Relaxed structures: P63/mmc Ti2AlC(0001) on P-3m1 CaCd2P2(10-11)

13 cells of Ti2AlC(0001) on 3 of CaCd2P2(10-11), with [4-510] along [2-1-1-3]; the film is strained by +2.1% and −5.0% in the plane and +1.0% along its normal. The learned potential PET-MAD placed the film on the substrate, for up to three pairs of terminations. DFT then relaxed up to 6 Å on each side of the interface, with the rest of the substrate held and the rest of the film rigid, and the same atoms of each slab alone.

The interface (26 Al, 26 C, 21 Ca, 42 Cd, 42 P and 52 Ti atoms), relaxed in r2SCAN+rVV10:
209
Lattice="2.1387 7.9293 0 -12.8321 0 0 0 0 48" pbc="T T F"
Cd -8.553 2.086 6.881
Cd -4.276 2.086 6.881
Cd 0.002 2.086 6.881
P -10.691 3.47 7.072
P -6.414 3.47 7.072
P -2.136 3.47 7.072
Ca -8.556 5.499 7.509
Ca -4.279 5.499 7.509
Ca -0.002 5.499 7.509
P -10.696 7.533 7.661
P -6.418 7.533 7.661
P -2.141 7.533 7.661
Cd -10.695 0.779 8.547
Cd -6.417 0.779 8.547
Cd -2.14 0.779 8.547
Cd -10.693 3.776 9.663
Cd -6.415 3.776 9.663
Cd -2.138 3.776 9.663
P -8.554 5.116 10.417
P -4.276 5.116 10.417
P 0.001 5.116 10.417
Ca -10.694 7.194 10.72
Ca -6.417 7.194 10.72
Ca -2.139 7.194 10.72
P -10.694 1.353 11.057
P -6.417 1.353 11.057
P -2.139 1.353 11.057
Cd -8.555 2.676 11.709
Cd -4.277 2.676 11.709
Cd 0 2.676 11.709
Cd -8.555 5.537 12.99
Cd -4.277 5.537 12.99
Cd 0 5.537 12.99
P -10.693 6.874 13.68
P -6.416 6.874 13.68
P -2.139 6.874 13.68
Ca -10.693 1.007 13.987
Ca -6.416 1.007 13.987
Ca -2.139 1.007 13.987
P -8.555 3.07 14.293
P -4.277 3.07 14.293
P 0 3.07 14.293
Cd -10.693 4.406 14.984
Cd -6.416 4.406 14.984
Cd -2.139 4.406 14.984
Cd -10.693 7.268 16.265
Cd -6.416 7.268 16.265
Cd -2.139 7.268 16.265
P -10.693 0.675 16.955
P -6.416 0.675 16.955
P -2.139 0.675 16.955
Ca -8.555 2.738 17.262
Ca -4.277 2.738 17.262
Ca 0 2.738 17.262
P -10.693 4.8 17.569
P -6.416 4.8 17.569
P -2.139 4.8 17.569
Cd -8.555 6.137 18.259
Cd -4.277 6.137 18.259
Cd 0 6.137 18.259
Cd -10.693 1.069 19.54
Cd -6.416 1.069 19.54
Cd -2.139 1.069 19.54
P -8.555 2.406 20.23
P -4.277 2.406 20.23
P 0 2.406 20.23
Ca -10.693 4.468 20.537
Ca -6.416 4.468 20.537
Ca -2.139 4.468 20.537
P -8.555 6.531 20.844
P -4.277 6.531 20.844
P 0 6.531 20.844
Cd -10.693 7.867 21.534
Cd -6.416 7.867 21.534
Cd -2.139 7.867 21.534
Cd -8.555 2.8 22.815
Cd -4.277 2.8 22.815
Cd 0 2.8 22.815
P -2.133 4.202 23.404
P -10.678 4.259 23.39
P -6.424 4.126 23.606
Ca -4.283 6.144 23.649
Ca -8.521 6.154 23.592
Ca -0.029 6.206 23.572
P -4.341 0.309 24.076
P -0.081 0.339 24.132
P -8.532 0.228 24.182
Cd -2.259 1.689 24.99
Cd -6.454 1.799 25.045
Cd -10.758 1.143 25.36
Cd -10.083 3.839 25.796
Cd -1.353 4.233 25.937
Ca 1.82 6.931 26.736
Ca -2.048 7.522 26.808
Ca -6.369 6.654 26.911
Cd -3.568 2.776 27.33
Cd -6.323 3.46 27.449
Cd -8.864 1.961 27.509
Cd 0.67 2.972 27.495
P -8.988 4.949 27.934
P -3.792 5.46 27.937
P -11.001 0.097 28.021
P -1.463 1.201 28.041
P -6.368 0.679 28.05
P -0.371 5.743 28.068
Ti -12.257 1.421 29.844
Ti -4.647 3.994 29.843
Ti -9.568 0.29 29.922
Ti -4.515 0.929 29.863
Ti -7.16 2.065 29.927
Ti -2.034 2.657 29.916
Ti -9.777 3.362 29.872
Ti -7.301 5.136 29.864
Ti -2.17 5.756 29.862
Ti -9.878 6.38 29.871
Ti -4.798 6.979 29.865
Ti 0.246 7.559 29.898
Ti 0.438 4.52 29.965
C -10.536 1.696 31.034
C -5.432 2.317 31.017
C -0.339 2.892 31.047
C -8.071 3.554 31.029
C -2.963 4.151 31.026
C -10.678 4.761 31.049
C -5.588 5.363 31.03
C -8.213 6.58 31.035
C -3.114 7.204 31.016
C 1.97 7.782 31.038
C -7.875 0.481 31.081
C -2.797 1.088 31.06
C -0.49 5.952 31.118
Ti -11.293 0.082 32.211
Ti -6.176 0.689 32.216
Ti -1.084 1.285 32.218
Ti -8.834 1.923 32.215
Ti -3.733 2.529 32.201
Ti -11.462 3.115 32.209
Ti -6.355 3.746 32.198
Ti -1.272 4.336 32.221
Ti -8.984 4.966 32.211
Ti -3.884 5.581 32.196
Ti 1.22 6.184 32.227
Ti -6.513 6.785 32.215
Ti -1.431 7.408 32.209
Al -9.571 0.336 34.482
Al -4.471 0.946 34.482
Al -12.203 1.556 34.482
Al -7.103 2.166 34.482
Al -2.003 2.776 34.482
Al -9.735 3.386 34.482
Al -4.635 3.996 34.482
Al 0.464 4.606 34.482
Al -7.268 5.216 34.482
Al -2.168 5.826 34.482
Al -9.9 6.436 34.482
Al -4.8 7.046 34.482
Al 0.3 7.655 34.482
Ti -11.275 0.107 36.747
Ti -6.175 0.717 36.747
Ti -1.075 1.327 36.747
Ti -8.807 1.937 36.747
Ti -3.707 2.547 36.747
Ti -11.439 3.157 36.747
Ti -6.34 3.767 36.747
Ti -1.24 4.377 36.747
Ti -8.972 4.987 36.747
Ti -3.872 5.597 36.747
Ti 1.228 6.207 36.747
Ti -6.504 6.817 36.747
Ti -1.404 7.427 36.747
C -7.877 0.506 37.907
C -2.777 1.116 37.907
C -10.509 1.726 37.907
C -5.41 2.336 37.907
C -0.31 2.945 37.907
C -8.042 3.555 37.907
C -2.942 4.165 37.907
C -10.674 4.775 37.907
C -5.574 5.385 37.907
C -0.474 5.995 37.907
C -8.206 6.605 37.907
C -3.106 7.215 37.907
C 1.994 7.825 37.907
Ti -9.58 0.294 39.077
Ti -4.48 0.904 39.077
Ti -12.212 1.514 39.077
Ti -7.112 2.124 39.077
Ti -2.012 2.734 39.077
Ti -9.744 3.344 39.077
Ti -4.644 3.954 39.077
Ti 0.456 4.564 39.077
Ti -7.277 5.173 39.077
Ti -2.177 5.783 39.077
Ti -9.909 6.393 39.077
Ti -4.809 7.003 39.077
Ti 0.291 7.613 39.077
Al -11.285 0.053 41.327
Al -6.186 0.663 41.327
Al -1.086 1.272 41.327
Al -8.818 1.883 41.327
Al -3.718 2.492 41.327
Al -11.45 3.102 41.327
Al -6.35 3.712 41.327
Al -1.25 4.322 41.327
Al -8.982 4.932 41.327
Al -3.882 5.542 41.327
Al 1.218 6.152 41.327
Al -6.515 6.762 41.327
Al -1.415 7.372 41.327

The strained slab of P63/mmc Ti2AlC(0001) alone (26 Al, 26 C and 52 Ti atoms), relaxed in r2SCAN+rVV10:
104
Lattice="2.1387 7.9293 0 -12.8321 0 0 0 0 25.6" pbc="T T F"
Ti -9.604 0.216 7.077
Ti -4.504 0.826 7.077
Ti -12.236 1.436 7.077
Ti -7.136 2.046 7.077
Ti -2.036 2.656 7.077
Ti -9.768 3.266 7.077
Ti -4.669 3.876 7.077
Ti 0.431 4.486 7.077
Ti -7.301 5.096 7.077
Ti -2.201 5.706 7.077
Ti -9.933 6.316 7.077
Ti -4.833 6.926 7.077
Ti 0.267 7.536 7.077
C -7.901 0.431 8.217
C -2.801 1.041 8.217
C -10.533 1.651 8.217
C -5.433 2.261 8.217
C -0.333 2.871 8.217
C -8.065 3.481 8.217
C -2.965 4.091 8.217
C -10.697 4.701 8.217
C -5.597 5.311 8.216
C -0.498 5.921 8.217
C -8.23 6.531 8.217
C -3.13 7.141 8.217
C 1.97 7.751 8.217
Ti -11.299 0.031 9.399
Ti -6.199 0.641 9.399
Ti -1.099 1.251 9.399
Ti -8.831 1.861 9.399
Ti -3.731 2.471 9.399
Ti -11.463 3.081 9.399
Ti -6.363 3.691 9.399
Ti -1.263 4.301 9.399
Ti -8.995 4.911 9.399
Ti -3.896 5.521 9.399
Ti 1.204 6.131 9.399
Ti -6.528 6.741 9.399
Ti -1.428 7.351 9.399
Al -9.582 0.281 11.677
Al -4.482 0.89 11.677
Al -12.214 1.5 11.677
Al -7.114 2.11 11.677
Al -2.014 2.72 11.677
Al -9.747 3.33 11.677
Al -4.647 3.94 11.677
Al 0.453 4.55 11.677
Al -7.279 5.16 11.677
Al -2.179 5.77 11.677
Al -9.911 6.38 11.677
Al -4.811 6.99 11.677
Al 0.289 7.6 11.677
Ti -11.286 0.052 13.942
Ti -6.186 0.662 13.942
Ti -1.086 1.272 13.942
Ti -8.819 1.882 13.942
Ti -3.719 2.492 13.942
Ti -11.451 3.102 13.942
Ti -6.351 3.712 13.942
Ti -1.251 4.321 13.942
Ti -8.983 4.931 13.942
Ti -3.883 5.541 13.942
Ti 1.217 6.151 13.942
Ti -6.515 6.761 13.942
Ti -1.415 7.371 13.942
C -7.889 0.45 15.102
C -2.789 1.06 15.102
C -10.521 1.67 15.102
C -5.421 2.28 15.102
C -0.321 2.89 15.102
C -8.053 3.5 15.102
C -2.953 4.11 15.102
C -10.685 4.72 15.102
C -5.585 5.33 15.102
C -0.485 5.94 15.102
C -8.218 6.55 15.102
C -3.118 7.16 15.102
C 1.982 7.77 15.102
Ti -9.591 0.238 16.272
Ti -4.491 0.848 16.272
Ti -12.223 1.458 16.272
Ti -7.123 2.068 16.272
Ti -2.023 2.678 16.272
Ti -9.755 3.288 16.272
Ti -4.656 3.898 16.272
Ti 0.444 4.508 16.272
Ti -7.288 5.118 16.272
Ti -2.188 5.728 16.272
Ti -9.92 6.338 16.272
Ti -4.82 6.948 16.272
Ti 0.28 7.558 16.272
Al -6.197 0.607 18.522
Al -1.097 1.217 18.522
Al -8.829 1.827 18.522
Al -3.729 2.437 18.522
Al -11.461 3.047 18.522
Al -6.361 3.657 18.522
Al -1.261 4.267 18.522
Al -8.994 4.877 18.522
Al -3.894 5.487 18.522
Al 1.206 6.097 18.522
Al -6.526 6.707 18.522
Al -1.426 7.316 18.522
Al -9.158 7.926 18.522
